Relaxed structures from a DFT study of these cases:
- bis(ethylcyclopentadienyl)ruthenium adsorbed on a full inhibitor layer of butylamine (bound by BuNH2 → C4H10N* + ½ H2; 2.5 per nm²) on bare Ru(0001)
- the reaction Ru(EtCp)2 → C14H17Ru* + H* (by C-H scission; Ru(EtCp)2 = bis(ethylcyclopentadienyl)ruthenium) at a full inhibitor layer of butylamine (bound by BuNH2 → C4H10N* + ½ H2; 2.5 per nm²) on bare Ru(0001)
- the reaction [C4H9N]H* + Ru(EtCp)2 → [C4H9N]Ru(EtCp)* + EtCpH (Ru(EtCp)2 = bis(ethylcyclopentadienyl)ruthenium) at a full inhibitor layer of butylamine (bound by BuNH2 → C4H10N* + ½ H2; 2.5 per nm²) on bare Ru(0001)
- bis(ethylcyclopentadienyl)ruthenium adsorbed on a full inhibitor layer of butylamine (bound by BuNH2 → C4H10N* + ½ H2; 2.5 per nm²), less one molecule per cell, on bare Ru(0001)
- the reaction Ru(EtCp)2 → C14H17Ru* + H* (by C-H scission; Ru(EtCp)2 = bis(ethylcyclopentadienyl)ruthenium) at a full inhibitor layer of butylamine (bound by BuNH2 → C4H10N* + ½ H2; 2.5 per nm²), less one molecule per cell, on bare Ru(0001)

They can include metastable forms and reference structures, such as a clean host or a free molecule. Learned potentials proposed many of the starting structures, and made any amorphous part.

A slab (C26H48N3Ru101), relaxed in r2SCAN+rVV10 with the first 50 atoms held:
178
Lattice="13.485 0 0 -6.7425 11.6784 0 0 0 30" pbc="T T F"
Ru 0 1.557 6
Ru 2.697 1.557 6
Ru 5.394 1.557 6
Ru 8.091 1.557 6
Ru 10.788 1.557 6
Ru -1.349 3.893 6
Ru 1.348 3.893 6
Ru 4.045 3.893 6
Ru 6.742 3.893 6
Ru 9.439 3.893 6
Ru -2.697 6.229 6
Ru 0 6.229 6
Ru 2.697 6.229 6
Ru 5.394 6.229 6
Ru 8.091 6.229 6
Ru -4.046 8.564 6
Ru -1.349 8.564 6
Ru 1.348 8.564 6
Ru 4.045 8.564 6
Ru 6.742 8.564 6
Ru -5.394 10.9 6
Ru -2.697 10.9 6
Ru 0 10.9 6
Ru 2.697 10.9 6
Ru 5.394 10.9 6
Ru 1.348 0.779 8.126
Ru 4.045 0.779 8.126
Ru 6.742 0.779 8.126
Ru 9.439 0.779 8.126
Ru 12.136 0.779 8.126
Ru 0 3.114 8.126
Ru 2.697 3.114 8.126
Ru 5.394 3.114 8.126
Ru 8.091 3.114 8.126
Ru 10.788 3.114 8.126
Ru -1.349 5.45 8.126
Ru 1.348 5.45 8.126
Ru 4.045 5.45 8.126
Ru 6.742 5.45 8.126
Ru 9.439 5.45 8.126
Ru -2.697 7.786 8.126
Ru 0 7.786 8.126
Ru 2.697 7.786 8.126
Ru 5.394 7.786 8.126
Ru 8.091 7.786 8.126
Ru -4.046 10.121 8.126
Ru -1.349 10.121 8.126
Ru 1.348 10.121 8.126
Ru 4.045 10.121 8.126
Ru 6.742 10.121 8.126
Ru 10.783 1.548 10.245
Ru 0.006 1.569 10.247
Ru -1.333 3.902 10.233
Ru 1.35 3.895 10.238
Ru 4.041 3.897 10.244
Ru 6.744 3.901 10.232
Ru -2.699 6.225 10.248
Ru 2.689 6.219 10.243
Ru 5.398 6.22 10.249
Ru -4.048 8.556 10.241
Ru -1.35 8.57 10.243
Ru 1.337 8.574 10.235
Ru 4.051 8.567 10.245
Ru -2.692 10.899 10.231
Ru -0.006 10.904 10.238
Ru 2.7 10.896 10.233
Ru 5.403 10.908 10.243
Ru 2.693 1.566 10.27
Ru 5.395 1.557 10.253
Ru 8.093 1.555 10.258
Ru 9.431 3.895 10.256
Ru 0.008 6.211 10.264
Ru 8.087 6.218 10.253
Ru 6.742 8.565 10.26
Ru -5.394 10.896 10.256
Ru 1.37 0.754 12.331
Ru 4.04 0.807 12.276
Ru 6.732 0.766 12.333
Ru 9.438 0.771 12.284
Ru 12.124 0.789 12.307
Ru 2.716 3.098 12.293
Ru 5.368 3.114 12.275
Ru 8.104 3.088 12.287
Ru 10.752 3.104 12.268
Ru -1.361 5.483 12.29
Ru 9.465 5.465 12.333
Ru -2.668 7.774 12.268
Ru -0.025 7.8 12.281
Ru 5.436 7.791 12.291
Ru 8.074 7.812 12.285
Ru -4.058 10.092 12.283
Ru 1.404 10.113 12.327
Ru 4.042 10.096 12.331
Ru 6.735 10.076 12.285
Ru -0.06 3.021 12.411
Ru 4.072 5.44 12.366
Ru 6.79 5.42 12.387
Ru 2.664 7.871 12.361
Ru -1.381 10.117 12.352
Ru 1.368 5.476 12.504
H -0.044 4.621 13.295
H 12.157 1.174 14.184
C -0.695 2.135 14.309
C 2.697 7.216 14.345
C 3.96 6.473 14.367
N 6.605 0.514 14.491
N 1.247 0.613 14.512
H 10.926 3.181 14.453
C 3.702 5.072 14.499
N 9.481 5.59 14.515
Ru 2.711 9.25 14.521
C -1.541 10.197 14.51
H 4.515 0.582 14.628
H 7.958 3.273 14.612
C 2.247 4.924 14.558
C 7.051 5.265 14.554
C 1.622 6.216 14.577
H 4.892 6.969 14.617
H 6.209 3.308 14.729
H 8.103 7.142 14.734
H -2.794 8.476 14.69
H -3.698 9.969 14.651
H -5.911 11.372 14.661
H 0.618 11.529 14.672
H -3.217 6.175 14.785
H -0.653 9.639 14.845
H 2.19 0.572 14.886
H 4.375 4.34 14.925
H 9.669 4.66 14.879
H -0.505 6.08 14.933
H 6.831 1.389 14.953
H 1.784 4.041 14.974
H 6.149 5.71 14.978
H 4.745 11.262 15.018
C -1.398 11.622 14.998
C -1.655 3.043 15.088
C 7.112 3.83 15.081
C 8.209 6.099 15.065
C -2.777 9.511 15.072
C 0.449 1.653 15.19
H -1.212 4.039 15.186
H 0.219 7.629 15.301
H 1.116 2.481 15.433
C 0.381 6.546 15.374
C 4.05 10.65 15.569
H 9.008 0.291 15.779
H 5.241 8.791 15.911
C 4.314 9.329 16.039
C 2.726 11.007 15.95
H 5.329 0.026 16.1
H 0.08 1.248 16.143
H 8.265 6.114 16.167
H 10.983 1.523 16.408
C 11.351 2.549 16.455
C 7.212 3.678 16.603
C -2.906 9.463 16.598
C 3.136 8.879 16.698
C 2.144 9.902 16.65
H 10.536 3.178 16.825
C 0.488 6.117 16.839
H 0.088 10.429 16.795
H 7.14 2.63 16.91
H 0.57 5.03 16.919
H -3.784 8.883 16.893
H 8.156 4.062 16.996
H -2.025 8.994 17.044
H -3.01 10.459 17.038
H 6.403 4.226 17.094
H -1.338 2.588 17.201
H 3.006 7.909 17.155
H 1.365 6.547 17.326
H -0.398 6.427 17.401
C 0.841 9.892 17.374
H 0.485 8.863 17.468
H 1.296 11.565 18.684
C 0.962 10.529 18.762
H 0 10.518 19.279
H 1.686 9.991 19.376

A slab (C12H30N3Ru100), relaxed in r2SCAN+rVV10 with the first 50 atoms held:
145
Lattice="13.485 0 0 -6.7425 11.6784 0 0 0 25" pbc="T T F"
Ru 0 1.557 6
Ru 2.697 1.557 6
Ru 5.394 1.557 6
Ru 8.091 1.557 6
Ru 10.788 1.557 6
Ru -1.349 3.893 6
Ru 1.348 3.893 6
Ru 4.045 3.893 6
Ru 6.742 3.893 6
Ru 9.439 3.893 6
Ru -2.697 6.229 6
Ru 0 6.229 6
Ru 2.697 6.229 6
Ru 5.394 6.229 6
Ru 8.091 6.229 6
Ru -4.046 8.564 6
Ru -1.349 8.564 6
Ru 1.348 8.564 6
Ru 4.045 8.564 6
Ru 6.742 8.564 6
Ru -5.394 10.9 6
Ru -2.697 10.9 6
Ru 0 10.9 6
Ru 2.697 10.9 6
Ru 5.394 10.9 6
Ru 1.348 0.779 8.126
Ru 4.045 0.779 8.126
Ru 6.742 0.779 8.126
Ru 9.439 0.779 8.126
Ru 12.136 0.779 8.126
Ru 0 3.114 8.126
Ru 2.697 3.114 8.126
Ru 5.394 3.114 8.126
Ru 8.091 3.114 8.126
Ru 10.788 3.114 8.126
Ru -1.349 5.45 8.126
Ru 1.348 5.45 8.126
Ru 4.045 5.45 8.126
Ru 6.742 5.45 8.126
Ru 9.439 5.45 8.126
Ru -2.697 7.786 8.126
Ru 0 7.786 8.126
Ru 2.697 7.786 8.126
Ru 5.394 7.786 8.126
Ru 8.091 7.786 8.126
Ru -4.046 10.121 8.126
Ru -1.349 10.121 8.126
Ru 1.348 10.121 8.126
Ru 4.045 10.121 8.126
Ru 6.742 10.121 8.126
Ru -1.333 3.897 10.238
Ru 1.345 3.893 10.231
Ru 6.74 3.897 10.234
Ru 5.391 6.229 10.243
Ru 8.083 6.223 10.249
Ru -4.048 8.561 10.248
Ru -1.349 8.568 10.244
Ru 1.348 8.564 10.243
Ru -2.692 10.897 10.23
Ru 2.696 10.902 10.248
Ru 10.781 1.546 10.253
Ru 0.006 1.567 10.25
Ru 2.694 1.562 10.257
Ru 5.394 1.555 10.255
Ru 8.095 1.559 10.26
Ru 4.044 3.895 10.255
Ru 9.428 3.898 10.264
Ru -2.698 6.226 10.265
Ru 0.002 6.224 10.259
Ru 2.696 6.227 10.259
Ru 4.043 8.566 10.26
Ru 6.737 8.565 10.255
Ru -5.396 10.9 10.256
Ru -0.005 10.895 10.252
Ru 5.392 10.899 10.258
Ru 1.379 0.77 12.341
Ru 4.039 0.801 12.282
Ru 6.744 0.764 12.343
Ru 9.439 0.768 12.296
Ru 12.135 0.786 12.327
Ru 2.714 3.132 12.296
Ru 5.354 3.122 12.288
Ru 8.091 3.095 12.291
Ru 10.763 3.117 12.28
Ru 1.344 5.444 12.311
Ru 4.023 5.446 12.297
Ru -1.312 5.473 12.293
Ru 9.432 5.469 12.347
Ru -2.675 7.782 12.288
Ru 0.011 7.758 12.294
Ru 2.692 7.778 12.306
Ru 5.372 7.805 12.298
Ru 8.077 7.818 12.288
Ru -4.059 10.106 12.287
Ru 1.389 10.099 12.286
Ru 4.036 10.107 12.316
Ru 6.739 10.079 12.296
Ru -0.055 3.081 12.371
Ru 6.731 5.449 12.359
Ru -1.36 10.116 12.356
H 12.27 1.126 14.194
C -0.727 2.183 14.241
H 10.924 3.388 14.313
N 6.679 0.574 14.513
N 1.28 0.795 14.527
C 6.835 5.456 14.528
N 9.297 5.603 14.529
C -1.351 10.142 14.519
H 8.024 7.262 14.643
H 7.593 3.431 14.74
H -2.59 8.4 14.663
H 7.527 0.066 14.761
H 4.616 0.467 14.782
H 5.841 3.574 14.758
H -0.44 9.594 14.811
H -3.485 9.899 14.798
H -5.895 11.585 14.77
H 2.229 0.781 14.889
H 6.764 1.504 14.913
H 9.372 4.66 14.9
H 5.945 6.011 14.851
H -3.372 6.114 14.856
C 11.707 2.99 15.006
C 8.045 6.225 15.02
C 0.509 1.915 15.102
H 1.152 2.799 15.112
C 6.762 4.053 15.134
C -2.546 9.408 15.116
C -1.241 11.551 15.067
H -1.305 3.896 15.407
H 10.443 1.356 15.626
H 0.239 1.675 16.142
C 10.958 2.207 16.083
H 8.082 6.295 16.12
H -1.175 11.565 16.168
H 10.209 2.83 16.581
C -2.547 9.249 16.639
C 6.762 3.986 16.664
H 11.63 1.825 16.854
H 6.593 2.965 17.017
H -3.369 8.605 16.961
H -1.61 8.799 16.98
H 7.71 4.323 17.092
H 5.969 4.617 17.074
H -2.666 10.206 17.151

A slab (C26H48N3Ru101), relaxed in r2SCAN+rVV10 with the first 50 atoms held:
178
Lattice="13.485 0 0 -6.7425 11.6784 0 0 0 30" pbc="T T F"
Ru 0 1.557 6
Ru 2.697 1.557 6
Ru 5.394 1.557 6
Ru 8.091 1.557 6
Ru 10.788 1.557 6
Ru -1.349 3.893 6
Ru 1.348 3.893 6
Ru 4.045 3.893 6
Ru 6.742 3.893 6
Ru 9.439 3.893 6
Ru -2.697 6.229 6
Ru 0 6.229 6
Ru 2.697 6.229 6
Ru 5.394 6.229 6
Ru 8.091 6.229 6
Ru -4.046 8.564 6
Ru -1.349 8.564 6
Ru 1.348 8.564 6
Ru 4.045 8.564 6
Ru 6.742 8.564 6
Ru -5.394 10.9 6
Ru -2.697 10.9 6
Ru 0 10.9 6
Ru 2.697 10.9 6
Ru 5.394 10.9 6
Ru 1.348 0.779 8.126
Ru 4.045 0.779 8.126
Ru 6.742 0.779 8.126
Ru 9.439 0.779 8.126
Ru 12.136 0.779 8.126
Ru 0 3.114 8.126
Ru 2.697 3.114 8.126
Ru 5.394 3.114 8.126
Ru 8.091 3.114 8.126
Ru 10.788 3.114 8.126
Ru -1.349 5.45 8.126
Ru 1.348 5.45 8.126
Ru 4.045 5.45 8.126
Ru 6.742 5.45 8.126
Ru 9.439 5.45 8.126
Ru -2.697 7.786 8.126
Ru 0 7.786 8.126
Ru 2.697 7.786 8.126
Ru 5.394 7.786 8.126
Ru 8.091 7.786 8.126
Ru -4.046 10.121 8.126
Ru -1.349 10.121 8.126
Ru 1.348 10.121 8.126
Ru 4.045 10.121 8.126
Ru 6.742 10.121 8.126
Ru 8.094 1.558 10.249
Ru 10.798 1.552 10.246
Ru -1.343 3.882 10.241
Ru 1.339 3.888 10.242
Ru 6.744 3.885 10.225
Ru 9.429 3.886 10.238
Ru -2.703 6.233 10.239
Ru 0.008 6.221 10.247
Ru -4.05 8.571 10.245
Ru -1.349 8.57 10.226
Ru 1.349 8.566 10.247
Ru 6.744 8.551 10.24
Ru -2.694 10.903 10.234
Ru 5.395 10.916 10.244
Ru -0.013 1.575 10.293
Ru 2.698 1.562 10.253
Ru 5.394 1.55 10.254
Ru 4.048 3.888 10.253
Ru 2.697 6.223 10.266
Ru 5.405 6.217 10.253
Ru 8.081 6.219 10.26
Ru 4.053 8.555 10.268
Ru -5.395 10.904 10.255
Ru -0.011 10.895 10.252
Ru 2.69 10.902 10.258
Ru 1.371 0.772 12.329
Ru 4.052 0.807 12.285
Ru 9.434 0.791 12.287
Ru 2.727 3.107 12.292
Ru 5.389 3.106 12.281
Ru 8.07 3.112 12.285
Ru 10.764 3.096 12.339
Ru 4.032 5.437 12.305
Ru -1.345 5.513 12.307
Ru 1.378 5.464 12.3
Ru 9.45 5.475 12.289
Ru -2.721 7.823 12.269
Ru 0.033 7.792 12.272
Ru 2.675 7.787 12.299
Ru 5.385 7.753 12.3
Ru 8.138 7.794 12.274
Ru -4.036 10.098 12.282
Ru 1.37 10.101 12.282
Ru 3.992 10.108 12.3
Ru 6.725 10.102 12.303
Ru 12.157 0.674 12.404
Ru 6.751 0.769 12.35
Ru 6.722 5.459 12.382
Ru -1.36 10.113 12.375
Ru -0.033 3.153 12.461
H 6.359 10.109 14.057
C 5.885 11.185 14.239
H 8.266 4.368 14.323
C 11.176 3.546 14.416
C -2.398 5.019 14.39
H 4.288 5.294 14.404
C -1.059 5.582 14.422
H 10.168 5.646 14.372
C 6.342 6.12 14.426
H 6.173 7.23 14.359
N 6.722 0.619 14.53
N 1.351 0.675 14.505
H 4.026 10.032 14.459
C -1.143 10.105 14.539
C -0.854 3.249 14.556
C -0.121 4.477 14.599
H 1.434 1.655 14.744
H -0.126 9.694 14.667
H -3.998 9.926 14.663
H 2.218 0.232 14.787
H 7.622 0.225 14.795
H 10.075 0.719 14.76
H 2.578 3.251 14.772
H 1.713 5.577 14.809
H -0.837 6.559 14.837
H -2.18 8.231 14.82
H 4.696 0.372 14.895
H 6.701 1.581 14.859
H 10.404 2.942 14.973
H 8.345 6.707 14.989
H -0.539 2.372 15.096
C 5.101 5.556 15.123
C 4.664 10.726 15.056
C -1.117 11.506 15.12
C 0.197 0.059 15.194
N 8.205 4.644 15.331
C 1.156 4.789 15.345
C 7.58 5.999 15.324
C -2.077 9.193 15.345
C 10.518 0.156 15.595
H 5.335 4.582 15.579
H 4.128 7.41 15.613
C -3.471 9.731 15.615
C 2.101 3.656 15.681
H 7.533 3.988 15.724
H -6.167 10.926 15.831
H -0.249 0.787 15.877
H 5.003 10.089 15.893
C 4.5 6.524 16.138
H 11.065 0.873 16.212
H 1.599 2.848 16.221
H -4.081 9.001 16.153
H -3.45 10.652 16.206
H 2.968 11.417 16.204
H -1.004 11.484 16.222
H 2.911 4.01 16.32
H 0.837 5.27 16.283
H -1.608 8.958 16.317
Ru 10.102 4.459 16.366
H 7.349 6.235 16.372
H 3.663 6.086 16.687
H 5.244 6.852 16.869
H -0.157 3.314 17.343
H -1.136 5.856 17.533
H 12.248 1.969 17.674
C -2.025 5.297 17.794
H -3.617 6.891 17.896
C -0.922 2.954 18.034
C -2.082 3.889 18.002
C -3.344 5.849 17.969
C 10.032 3.554 18.309
C 9.267 4.761 18.296
H 9.663 2.565 18.539
H 8.204 4.838 18.479
H 0.517 2.132 19.44
C -0.331 2.819 19.439
H 0.013 3.787 19.807
H -1.076 2.441 20.142
